Relaxed point defects in RbTbMo2O8 (C2/c)

Each is one defect in a periodic cell, named by the atoms that it adds and removes. Nearby atoms may have rearranged, and its site needn't be the most stable one. Unless it was free, the lattice is the bulk crystal's, which may come from another functional.

Mo in place of one Rb atom (Mo17O64Rb7Tb8, charge +5), loosely relaxed in r2SCAN:
96
Lattice="-10.646 0 0.0205 -0.5362 0 -11.6889 5.0549 -10.3612 -5.8547" pbc="T T T"
Mo 0.105 -10.35 -16.179
O 3.674 -8.608 -15.714
O 0.129 -8.702 -15.379
O -6.166 -5.949 -14.908
O -2.999 -9.249 -14.764
O 1.898 -6.598 -14.728
O -0.12 -4.618 -14.229
O -1.492 -6.89 -13.811
O -2.804 -4.423 -13.474
O 2.443 -9.554 -13.419
Tb 0.702 -8.07 -13.183
Rb -4.589 -7.301 -13.122
Mo -7.677 -5.097 -13.109
Mo -1.34 -5.27 -13.022
Tb -4.431 -2.785 -13.036
O -0.909 -9.655 -12.86
O -6.168 -4.321 -12.725
O -7.612 -6.751 -12.41
O -2.324 -1.641 -12.414
O -3.526 -9.627 -12.083
O -8.798 -4.373 -12.012
O -5.395 -1.1 -11.903
O -0.064 -6.36 -11.814
O -6.267 -9.285 -11.575
O -0.915 -4.12 -11.513
O -8.101 -0.864 -11.43
O -2.849 -5.974 -11.324
O 1.256 -8.863 -10.961
O -3.985 -3.546 -10.899
O -5.469 -5.93 -10.502
O -10.713 -0.766 -10.525
Mo 0.341 -5.209 -10.253
Mo -9.14 -0.052 -10.265
Rb -1.838 -8.343 -10.239
Tb -7.07 -7.577 -10.193
Mo -3.902 -5.208 -10.161
Rb -7.069 -3.183 -10.156
Tb -1.785 -2.316 -10.22
Mo 1.16 -10.302 -9.892
O 1.861 -6.017 -9.895
O -3.457 -0.804 -9.876
O -4.89 -8.696 -9.543
O 0.47 -3.57 -9.507
O -6.084 -0.743 -9.243
O -0.768 -5.934 -9.059
O 2.687 -9.245 -8.911
O -2.661 -4.048 -8.876
O -3.463 -6.308 -8.6
O -8.832 -1.084 -8.642
O -0.029 -9.639 -8.481
O -5.45 -4.443 -8.244
O -1.26 -1.559 -7.975
O -6.58 -6.841 -7.949
O -2.644 -9.568 -7.657
O -8.094 -4.445 -7.589
Mo -2.087 -5.223 -7.478
Tb 0.992 -2.715 -7.378
Rb -4.471 -2.04 -7.356
Mo -7.536 -0.02 -7.388
Mo 3.196 -10.326 -7.344
Tb -4.343 -8.021 -7.303
Rb 0.997 -7.257 -7.301
Mo -6.575 -5.204 -7.185
O -5.878 -9.629 -6.988
O -0.671 -4.344 -6.964
Mo -1.578 -0.307 -6.706
O -2.053 -6.776 -6.581
O -7.463 -1.694 -6.625
O 2.147 -9.55 -6.211
O -3.339 -4.457 -6.184
O 0.149 -1.18 -5.936
O -0.663 -9.251 -5.762
O -5.438 -6.532 -5.706
O -6.011 -4.141 -5.585
O 2.677 -6.045 -5.427
O -2.67 -0.931 -5.445
O -3.633 -8.769 -5.189
O 1.508 -3.605 -5.121
O 0.055 -5.943 -4.686
Mo -4.36 -4.946 -4.71
O -5.213 -0.918 -4.664
Tb -1.506 -7.682 -4.383
Tb -6.942 -2.386 -4.384
Mo -10.002 -0.005 -4.426
Rb -1.434 -3.153 -4.296
Mo -6.708 -6.971 -4.22
Mo 1.491 -5.103 -4.199
O -3.166 -6.064 -4.107
O -8.462 -0.782 -4.034
O -4.332 -3.595 -3.611
O -0.429 -0.76 -3.32
O -7.704 -4.154 -3.047
O -3.141 -1.146 -2.77
O -6.332 -1.642 -2.218
Rb -9.435 -2.056 -1.445
Mo -6.222 -0.055 -1.377

Mo in place of one Rb atom (Mo17O64Rb7Tb8, charge +4, atomic moments summing to 0.9 μB), loosely relaxed in r2SCAN:
96
Lattice="-10.646 0 0.0205 -0.5362 0 -11.6889 5.0549 -10.3612 -5.8547" pbc="T T T"
Mo 0.115 -10.353 -16.175
O 3.605 -8.752 -15.754
O 0.158 -8.697 -15.384
O -6.192 -5.927 -14.98
O -2.983 -9.236 -14.766
O 1.885 -6.503 -14.652
O -0.15 -4.573 -14.221
O -1.48 -6.876 -13.823
O -2.821 -4.416 -13.461
O 2.423 -9.574 -13.4
Tb 0.721 -8.033 -13.19
Mo -7.675 -5.155 -13.168
Rb -4.603 -7.273 -13.146
Mo -1.338 -5.252 -13.029
Tb -4.457 -2.795 -13.035
O -0.909 -9.631 -12.861
O -6.154 -4.371 -12.79
O -7.589 -6.796 -12.411
O -2.316 -1.641 -12.406
O -3.531 -9.609 -12.079
O -8.779 -4.413 -12.066
O -5.39 -1.098 -11.894
O -0.067 -6.353 -11.825
O -6.263 -9.292 -11.579
O -0.911 -4.11 -11.515
O -8.088 -0.851 -11.416
O -2.847 -5.978 -11.318
O 1.259 -8.86 -10.958
O -4 -3.548 -10.898
O -5.457 -5.942 -10.499
O -10.695 -0.775 -10.526
Mo 0.347 -5.21 -10.26
Mo -9.133 -0.043 -10.257
Rb -1.834 -8.336 -10.232
Tb -7.065 -7.567 -10.192
Mo -3.892 -5.206 -10.154
Rb -7.077 -3.201 -10.191
Tb -1.768 -2.338 -10.213
Mo 1.173 -10.301 -9.893
O 1.88 -6.015 -9.902
O -3.452 -0.816 -9.877
O -4.891 -8.709 -9.54
O 0.481 -3.558 -9.513
O -6.075 -0.741 -9.236
O -0.741 -5.941 -9.099
O 2.699 -9.254 -8.918
O -2.645 -4.061 -8.895
O -3.47 -6.303 -8.581
O -8.839 -1.069 -8.627
O -0.021 -9.627 -8.476
O -5.443 -4.432 -8.278
O -6.556 -6.841 -7.954
O -1.256 -1.555 -7.974
O -2.64 -9.564 -7.649
O -8.071 -4.448 -7.579
Mo -2.179 -5.19 -7.392
Tb 0.988 -2.739 -7.375
Mo -7.534 -0.004 -7.38
Mo 3.199 -10.335 -7.343
Tb -4.352 -8.006 -7.29
Rb 0.982 -7.232 -7.309
Rb -4.472 -2.047 -7.343
Mo -6.539 -5.196 -7.186
O -5.873 -9.637 -6.992
O -0.713 -4.327 -6.966
Mo -1.575 -0.31 -6.699
O -2.022 -6.792 -6.594
O -7.451 -1.675 -6.626
O 2.149 -9.545 -6.218
O -3.384 -4.499 -6.176
O 0.153 -1.188 -5.932
O -0.649 -9.246 -5.754
O -5.412 -6.508 -5.727
O -5.991 -4.115 -5.618
O 2.626 -6.059 -5.418
O -2.666 -0.936 -5.43
O -3.636 -8.755 -5.176
O 1.53 -3.59 -5.134
O 0.035 -5.903 -4.661
O -5.212 -0.904 -4.659
Mo -4.46 -5.025 -4.569
Tb -1.484 -7.651 -4.387
Tb -6.931 -2.4 -4.386
Mo -9.996 -0.017 -4.423
Mo -6.762 -7.122 -4.289
Rb -1.469 -3.182 -4.299
Mo 1.512 -5.097 -4.205
O -3.084 -5.978 -4.079
O -8.448 -0.774 -4.032
O -4.427 -3.58 -3.581
O -0.42 -0.781 -3.316
O -7.721 -4.102 -3.058
O -3.146 -1.149 -2.759
O -6.32 -1.631 -2.204
Rb -9.405 -2.064 -1.437
Mo -6.211 -0.039 -1.373

Mo in place of one Tb atom (Mo17O64Rb8Tb7, charge +3), loosely relaxed in r2SCAN:
96
Lattice="-10.646 0 0.0205 -0.5362 0 -11.6889 5.0549 -10.3612 -5.8547" pbc="T T T"
Rb 3.252 -8.31 -16.085
O 0.166 -8.753 -15.397
O -2.908 -9.281 -14.723
O 1.658 -6.112 -14.478
O -5.667 -9.569 -14.173
O -1.439 -6.839 -13.901
O -2.898 -4.462 -13.456
O 2.38 -9.49 -13.389
Mo -7.677 -5.182 -13.252
Tb 0.648 -7.978 -13.232
Mo 3.907 -10.344 -13.081
Rb -4.549 -7.202 -13.139
Mo -1.325 -5.176 -13.126
Tb -4.475 -2.838 -13.105
O -0.91 -9.643 -12.852
O -6.18 -4.316 -12.871
O -7.519 -6.74 -12.398
O -2.264 -1.602 -12.445
O -8.78 -4.357 -12.214
O -3.503 -9.638 -12.02
O -0.078 -6.295 -11.901
O -5.495 -1.167 -11.913
O -0.933 -4.083 -11.564
O -6.247 -9.286 -11.418
O -2.871 -5.999 -11.256
O -8.197 -0.817 -11.262
O 1.015 -8.846 -10.939
O -3.986 -3.543 -10.915
O -5.487 -5.933 -10.471
O -0.148 -0.787 -10.49
Mo 0.315 -5.198 -10.322
Mo -5.015 -0.042 -10.337
Rb -1.809 -8.346 -10.225
Tb -7.11 -7.512 -10.221
Rb -7.122 -3.225 -10.22
Tb -1.801 -2.399 -10.229
Mo -3.905 -5.196 -10.133
Mo -9.238 -0.038 -10.112
O 1.893 -5.948 -9.989
O -3.454 -0.784 -9.979
O -4.657 -8.828 -9.527
O 0.402 -3.55 -9.539
O -0.723 -5.999 -9.197
O -6.051 -0.822 -9.185
O 2.63 -9.284 -9.053
O -2.658 -4.082 -8.889
O -3.516 -6.294 -8.556
O -8.754 -1.163 -8.534
O -0.11 -9.655 -8.446
O -5.46 -4.358 -8.224
O -6.711 -6.749 -8.043
O -1.337 -1.599 -8.02
O -2.7 -9.629 -7.608
O -8.061 -4.329 -7.574
Mo 3.136 -10.347 -7.406
Tb 0.896 -2.832 -7.35
Rb 0.952 -7.207 -7.321
Mo -2.261 -5.176 -7.33
Rb -4.336 -1.993 -7.31
Mo -7.518 -0.051 -7.337
Tb -4.257 -7.974 -7.231
Mo -6.562 -5.189 -7.189
O -5.987 -9.488 -7.073
O -0.693 -4.452 -6.996
O -2.143 -6.838 -6.561
O -7.373 -1.668 -6.397
O 2.063 -9.572 -6.296
O -3.294 -4.385 -6.158
O 0.131 -1.116 -6.051
O -5.25 -6.107 -5.983
O -0.694 -9.285 -5.738
O -7.896 -5.832 -5.461
O -6.172 -3.656 -5.451
O -2.737 -0.795 -5.389
O 1.294 -3.558 -5.159
O -3.778 -8.754 -5.067
O 0.146 -6.052 -4.744
O -5.403 -1.109 -4.578
Mo -9.971 -0.027 -4.507
Tb -1.517 -7.639 -4.387
Mo -4.623 -5.136 -4.392
Mo 1.585 -5.127 -4.376
Rb -1.524 -3.126 -4.387
Mo -6.872 -2.283 -4.394
O -8.345 -1.083 -4.165
Mo -3.756 -0.028 -4.236
O -3.197 -6.076 -4.021
O -4.317 -3.575 -3.612
O -0.354 -0.784 -3.374
O -5.801 -5.827 -3.291
O -7.55 -3.668 -3.299
O -3.207 -1.117 -2.715
O 0.239 -4.378 -2.606
O -6.386 -1.661 -2.353
Rb -9.377 -1.991 -1.441
Mo -6.211 -0.061 -1.417

Mo in place of one Tb atom (Mo17O64Rb8Tb7, charge +4, atomic moments summing to 0.8 μB), loosely relaxed in r2SCAN:
96
Lattice="-10.646 0 0.0205 -0.5362 0 -11.6889 5.0549 -10.3612 -5.8547" pbc="T T T"
Rb 3.253 -8.324 -16.087
O 0.166 -8.771 -15.414
O -6.307 -5.875 -14.951
O -2.896 -9.283 -14.703
O 1.681 -6.106 -14.51
O -5.651 -9.583 -14.177
O -1.42 -6.848 -13.906
O -2.877 -4.467 -13.466
O 2.387 -9.502 -13.413
Mo -7.624 -5.232 -13.27
Tb 0.667 -7.972 -13.245
Mo 3.91 -10.352 -13.096
Rb -4.53 -7.219 -13.122
Mo -1.304 -5.181 -13.141
Tb -4.456 -2.848 -13.107
O -0.898 -9.63 -12.851
O -6.137 -4.355 -12.872
O -7.521 -6.773 -12.394
O -2.264 -1.614 -12.442
O -8.741 -4.342 -12.309
O -3.493 -9.645 -12.009
O -0.061 -6.29 -11.911
O -5.516 -1.175 -11.938
O -0.922 -4.084 -11.581
O -6.262 -9.27 -11.428
O -2.871 -6 -11.254
O -8.2 -0.826 -11.251
O 1.062 -8.802 -10.939
O -3.976 -3.538 -10.915
O -5.495 -5.904 -10.457
O -0.147 -0.797 -10.486
Mo -4.965 -10.342 -10.371
Mo 0.306 -5.196 -10.325
Mo -5.008 -0.058 -10.347
Rb -1.804 -8.333 -10.229
Tb -7.111 -7.486 -10.218
Rb -7.124 -3.243 -10.219
Tb -1.799 -2.415 -10.23
Mo 1.363 -10.337 -10.086
Mo -3.901 -5.192 -10.134
Mo -9.241 -0.057 -10.097
O 1.897 -5.916 -10.003
O -3.455 -0.798 -9.979
O -4.692 -8.792 -9.527
O 0.383 -3.544 -9.542
O -0.726 -6.002 -9.206
O -6.047 -0.827 -9.192
O 2.66 -9.268 -9.04
O -2.672 -4.084 -8.879
O -0.112 -9.649 -8.455
O -3.541 -6.288 -8.548
O -8.733 -1.173 -8.505
O -5.504 -4.339 -8.128
O -6.721 -6.77 -8.041
O -1.331 -1.612 -8.02
O -2.706 -9.624 -7.611
O -8.108 -4.354 -7.566
Mo 3.135 -10.357 -7.387
Tb 0.857 -2.847 -7.352
Rb 0.933 -7.221 -7.338
Mo -2.293 -5.182 -7.317
Rb -4.306 -1.976 -7.326
Mo -7.506 -0.028 -7.34
Tb -4.272 -7.969 -7.216
Mo -6.62 -5.228 -7.166
O -5.99 -9.501 -7.05
O -0.722 -4.466 -6.991
O -2.178 -6.849 -6.557
O 2.049 -9.587 -6.287
O -7.295 -1.642 -6.332
O -3.325 -4.393 -6.139
O 0.137 -1.104 -6.049
O -5.279 -6.106 -5.949
O -0.706 -9.285 -5.759
O 2.707 -5.876 -5.506
O -2.705 -0.768 -5.392
O -6.281 -3.677 -5.342
O 1.25 -3.594 -5.149
O -3.769 -8.769 -5.047
O 0.103 -6.087 -4.774
O -5.366 -1.036 -4.608
Tb -1.53 -7.658 -4.387
Mo -4.595 -5.172 -4.37
Mo 1.533 -5.17 -4.401
Rb -1.532 -3.122 -4.385
Mo -6.858 -2.086 -4.382
O -8.351 -1.022 -4.141
O -3.164 -6.088 -3.997
O -4.31 -3.598 -3.62
O -7.429 -3.676 -3.409
O -0.363 -0.769 -3.376
O -3.207 -1.105 -2.718
O 0.262 -4.392 -2.632
O -6.43 -1.64 -2.42
Rb -9.402 -1.979 -1.427
Mo -6.21 -0.031 -1.414

Mo in place of one Tb atom (Mo17O64Rb8Tb7, charge +2, atomic moments summing to 0.9 μB), relaxed in r2SCAN:
96
Lattice="-10.646 0 0.0205 -0.5362 0 -11.6889 5.0549 -10.3612 -5.8547" pbc="T T T"
Rb 3.254 -8.32 -16.087
O 0.177 -8.765 -15.389
O -6.34 -5.848 -14.973
O -2.902 -9.286 -14.731
O 1.641 -6.145 -14.471
O -5.651 -9.575 -14.178
O -1.449 -6.843 -13.891
O -2.905 -4.468 -13.453
O 2.391 -9.504 -13.412
Mo -7.697 -5.166 -13.269
Tb 0.673 -7.98 -13.213
Mo 3.923 -10.34 -13.071
Rb -4.558 -7.198 -13.146
Mo -1.332 -5.183 -13.12
Tb -4.473 -2.832 -13.12
O -0.911 -9.618 -12.87
O -6.199 -4.298 -12.884
O -2.29 -1.61 -12.458
O -7.528 -6.726 -12.403
O -8.797 -4.351 -12.215
O -3.497 -9.62 -12.031
O -0.08 -6.294 -11.896
O -5.505 -1.169 -11.93
O -0.94 -4.082 -11.559
O -6.243 -9.276 -11.441
O -2.876 -6.003 -11.262
O -8.202 -0.832 -11.248
O 1.07 -8.811 -10.956
O -3.997 -3.544 -10.92
O -5.491 -5.928 -10.474
O -0.148 -0.795 -10.479
Mo 0.319 -5.197 -10.322
Mo -5.016 -0.037 -10.342
Rb -1.808 -8.35 -10.226
Tb -7.112 -7.534 -10.217
Rb -7.122 -3.238 -10.219
Tb -1.802 -2.395 -10.231
Mo -3.91 -5.195 -10.138
Mo -9.235 -0.039 -10.102
O 1.898 -5.937 -9.987
O -3.454 -0.792 -9.988
O -4.71 -8.794 -9.508
O 0.408 -3.549 -9.537
O -0.717 -6.003 -9.198
O -6.046 -0.832 -9.194
O 2.628 -9.276 -9.03
O -2.652 -4.083 -8.901
O -3.515 -6.294 -8.565
O -8.742 -1.169 -8.511
O -0.112 -9.627 -8.434
O -5.441 -4.352 -8.226
O -6.709 -6.727 -8.035
O -1.31 -1.61 -8.007
O -2.698 -9.61 -7.586
O -8.038 -4.3 -7.55
Mo 3.118 -10.341 -7.415
Rb 0.962 -7.201 -7.317
Mo -2.26 -5.185 -7.339
Tb 0.88 -2.832 -7.339
Rb -4.329 -1.991 -7.312
Mo -7.512 -0.054 -7.326
Tb -4.28 -7.977 -7.25
Mo -6.538 -5.167 -7.168
O -5.999 -9.5 -7.053
O -0.688 -4.464 -7.003
O -2.141 -6.844 -6.572
O -7.319 -1.645 -6.351
O 2.047 -9.576 -6.289
O -3.287 -4.387 -6.174
O -5.236 -6.151 -5.99
O 0.144 -1.113 -6.036
O -0.7 -9.286 -5.726
O 2.744 -5.849 -5.482
O -6.1 -3.743 -5.439
O -2.714 -0.791 -5.406
O 1.262 -3.579 -5.168
O -3.782 -8.767 -5.068
O 0.142 -6.066 -4.724
O -5.369 -1.014 -4.624
Mo -9.956 -0.036 -4.473
Tb -1.528 -7.633 -4.387
Mo -4.649 -5.136 -4.397
Mo 1.591 -5.134 -4.373
Rb -1.53 -3.134 -4.387
Mo -6.87 -2.295 -4.393
Mo -3.774 -0.04 -4.273
O -3.2 -6.077 -4.051
O -8.37 -0.985 -4.115
O -4.297 -3.594 -3.598
O -0.373 -0.786 -3.361
O -7.593 -3.733 -3.313
O -3.217 -1.113 -2.733
O 0.229 -4.383 -2.598
O -6.411 -1.634 -2.395
Rb -9.382 -1.989 -1.443
Mo -6.21 -0.061 -1.428

One Rb vacancy (Mo32O128Rb15Tb16, charge -1), relaxed in r2SCAN:
191
Lattice="-10.646 -10.3612 0.0205 10.646 -10.3612 -0.0205 -10.1099 0 11.7095" pbc="T T T"
O -0.423 -14.419 0.166
O -5.734 -9.245 0.18
O 4.905 -9.243 0.154
O -0.417 -4.078 0.17
O -2.311 -16.343 0.412
O 2.979 -11.158 0.392
O -7.658 -11.146 0.422
O -2.342 -5.988 0.405
O 1.802 -8.729 0.746
O -3.508 -13.914 0.757
O -8.801 -8.722 0.751
O -3.524 -3.559 0.76
O -4.935 -16.332 1.154
O -10.253 -11.174 1.152
O 0.368 -11.135 1.157
O -4.955 -5.964 1.17
Mo 0.848 -15.571 1.394
Mo -4.451 -10.371 1.397
Mo 6.212 -10.359 1.383
Mo 0.873 -5.2 1.385
Mo -3.374 -15.572 1.535
Rb -6.585 -13.541 1.472
Rb 4.059 -13.541 1.456
Tb -1.263 -12.75 1.464
Mo -8.738 -10.357 1.545
Mo 1.925 -10.371 1.531
Rb -1.263 -8.37 1.464
Tb -6.604 -7.565 1.472
Tb 4.077 -7.565 1.456
Mo -3.399 -5.199 1.543
Tb -1.262 -2.371 1.464
O 2.409 -16.33 1.775
O 7.726 -11.178 1.776
O -2.894 -11.135 1.771
O 2.429 -5.965 1.757
O 0.981 -13.913 2.172
O -4.328 -8.728 2.182
O 6.276 -8.724 2.178
O 0.998 -3.558 2.168
O -0.215 -16.342 2.517
O -5.506 -11.158 2.535
O 5.131 -11.147 2.505
O -0.183 -5.988 2.523
O 3.208 -9.246 2.748
O -2.103 -14.419 2.762
O -7.431 -9.243 2.774
O -2.108 -4.078 2.757
O -2.97 -16.62 3.123
O -8.269 -11.471 3.108
O 2.376 -11.476 3.082
O -2.947 -6.304 3.099
O -4.883 -14.734 3.335
O -10.214 -9.561 3.29
O 0.452 -9.565 3.325
O -4.869 -4.392 3.336
O -6.056 -17.171 3.683
O -11.362 -12.004 3.681
O -0.725 -11.997 3.679
O -6.045 -6.821 3.691
O -7.488 -14.767 4.098
O -12.83 -9.621 4.12
O -2.159 -9.589 4.09
O -7.478 -4.407 4.094
Mo -1.659 -15.533 4.311
Mo -6.983 -10.35 4.318
Mo 3.676 -10.352 4.298
Mo -1.656 -5.177 4.313
Tb -3.75 -18.344 4.356
Tb -9.115 -13.157 4.397
Tb 1.528 -13.166 4.37
Rb -3.789 -12.36 4.397
Mo -11.252 -10.34 4.434
Tb -3.79 -7.987 4.398
Rb -9.151 -7.199 4.372
Rb 1.537 -7.182 4.384
Rb -3.789 -1.999 4.387
Mo -5.928 -15.531 4.469
Mo -0.601 -10.354 4.463
Mo -5.927 -5.178 4.473
O -0.1 -14.767 4.689
O -5.424 -9.588 4.701
O 5.223 -9.581 4.677
O -0.103 -4.409 4.687
O -1.544 -17.177 5.101
O -6.861 -11.996 5.105
O 3.795 -12 5.081
O -1.534 -6.82 5.098
O 2.616 -9.569 5.436
O -2.711 -14.742 5.453
O -8.039 -9.561 5.455
O -2.714 -4.391 5.451
O -4.632 -16.655 5.68
O -9.961 -11.47 5.679
O 0.689 -11.479 5.67
O -4.636 -6.304 5.692
O -5.474 -14.426 6.026
O -0.149 -9.25 6.015
O -10.796 -9.246 6.01
O -5.473 -4.077 6.03
O -7.398 -16.339 6.266
O -12.724 -11.169 6.284
O -2.068 -11.158 6.263
O -7.402 -5.99 6.251
O -8.578 -13.908 6.617
O -13.892 -8.733 6.625
O -3.241 -8.728 6.618
O -8.572 -3.556 6.609
O -10.009 -16.323 7.022
O -15.335 -11.145 7.033
O -4.678 -11.138 7.024
O -10.011 -5.962 7.019
Mo -4.181 -15.555 7.233
Mo -9.515 -10.374 7.23
Mo 1.144 -10.375 7.229
Mo -4.181 -5.2 7.247
Rb -6.318 -18.721 7.318
Rb -11.64 -13.547 7.329
Rb -0.996 -13.547 7.309
Tb -6.318 -12.744 7.319
Rb -6.318 -8.373 7.319
Tb -11.645 -7.571 7.317
Tb -0.991 -7.571 7.321
Tb -6.318 -2.385 7.319
Mo -8.456 -15.554 7.404
Mo -13.78 -10.375 7.409
Mo -3.121 -10.374 7.407
Mo -8.454 -5.2 7.39
O -2.627 -16.323 7.616
O -7.958 -11.137 7.614
O 2.7 -11.145 7.605
O -2.624 -5.962 7.618
O -4.059 -13.909 8.02
O -9.394 -8.728 8.02
O 1.257 -8.733 8.013
O -4.064 -3.556 8.028
O -5.238 -16.339 8.371
O -10.567 -11.159 8.375
O 0.088 -11.169 8.354
O -5.233 -5.99 8.386
O -7.162 -14.426 8.611
O -12.486 -9.251 8.622
O -1.84 -9.246 8.628
O -7.162 -4.078 8.608
O -8 -6.303 8.945
O -8.005 -16.654 8.958
O -13.325 -11.479 8.968
O -2.675 -11.47 8.959
O -9.926 -14.741 9.185
O -15.252 -9.569 9.202
O -4.597 -9.562 9.183
O -9.922 -4.39 9.186
O -11.092 -17.176 9.537
O -5.775 -11.996 9.532
O -11.102 -6.821 9.539
O -16.43 -11.999 9.556
O -12.536 -14.768 9.949
O -7.212 -9.588 9.937
O -17.859 -9.58 9.96
O -12.533 -4.41 9.95
Mo -6.708 -15.531 10.169
Tb -3.521 -13.157 10.24
Rb -8.847 -12.359 10.241
Mo -12.034 -10.355 10.174
Mo -1.384 -10.34 10.204
Tb -8.846 -7.988 10.24
Mo -6.709 -5.179 10.164
Tb -8.886 -18.344 10.281
Mo -10.977 -15.533 10.327
Tb -14.164 -13.166 10.268
Mo -16.312 -10.352 10.34
Mo -5.653 -10.351 10.32
Rb -14.173 -7.181 10.254
Rb -3.484 -7.199 10.267
Mo -10.98 -5.177 10.324
Rb -8.847 -1.999 10.25
O -5.149 -14.766 10.54
O -10.477 -9.589 10.548
O 0.193 -9.62 10.518
O -5.158 -4.407 10.543
O -6.591 -6.821 10.946
O -6.581 -17.17 10.954
O -11.91 -11.997 10.958
O -1.272 -12.004 10.956
O -7.753 -14.733 11.302
O -13.088 -9.565 11.313
O -2.423 -9.564 11.349
O -7.767 -4.393 11.301
O -9.666 -16.62 11.516
O -4.368 -11.472 11.529
O -9.69 -6.304 11.538
O -15.012 -11.476 11.555
